Relaxed structures from a DFT study of the gas-phase oxidative addition Co(CO)3 + Si2H6 → Co(SiH3)2(CO)3

They can include metastable forms and fragments. Learned potentials proposed many of the starting structures.

A free molecule (3 C, 1 Co, 6 H, 3 O and 2 Si atoms, doublet), relaxed in ωB97X-D3(BJ):
15
pbc="F F F"
Co -0.399 0.662 0.202
C -1.729 1.422 -0.8
O -2.563 1.871 -1.427
C 0.041 1.868 1.504
O 0.312 2.601 2.328
C -1.393 -0.558 1.195
O -1.925 -1.39 1.755
Si 1.63 -0.398 0.604
H 2.535 -0.573 -0.568
H 1.423 -1.733 1.228
H 2.421 0.404 1.586
Si -0.106 -0.8 -1.56
H 0.58 -2.094 -1.294
H 0.624 -0.113 -2.661
H -1.452 -1.17 -2.092

The reactants' complex (3 C, 1 Co, 6 H, 3 O and 2 Si atoms, doublet), relaxed in ωB97X-D3(BJ):
15
pbc="F F F"
Co -0.441 0.985 0.334
C -1.232 2.411 -0.524
O -1.724 3.301 -1.034
C -0.035 1.765 1.978
O 0.259 2.207 2.983
C -1.624 -0.265 0.922
O -2.365 -1.019 1.348
Si 0.3 -1.951 -1.419
H 1.236 -2.892 -2.09
H -0.4 -1.158 -2.468
H -0.722 -2.733 -0.674
Si 1.38 -0.488 0.034
H 1.62 -1.083 1.375
H 1.014 1.13 -0.236
H 2.734 -0.211 -0.528
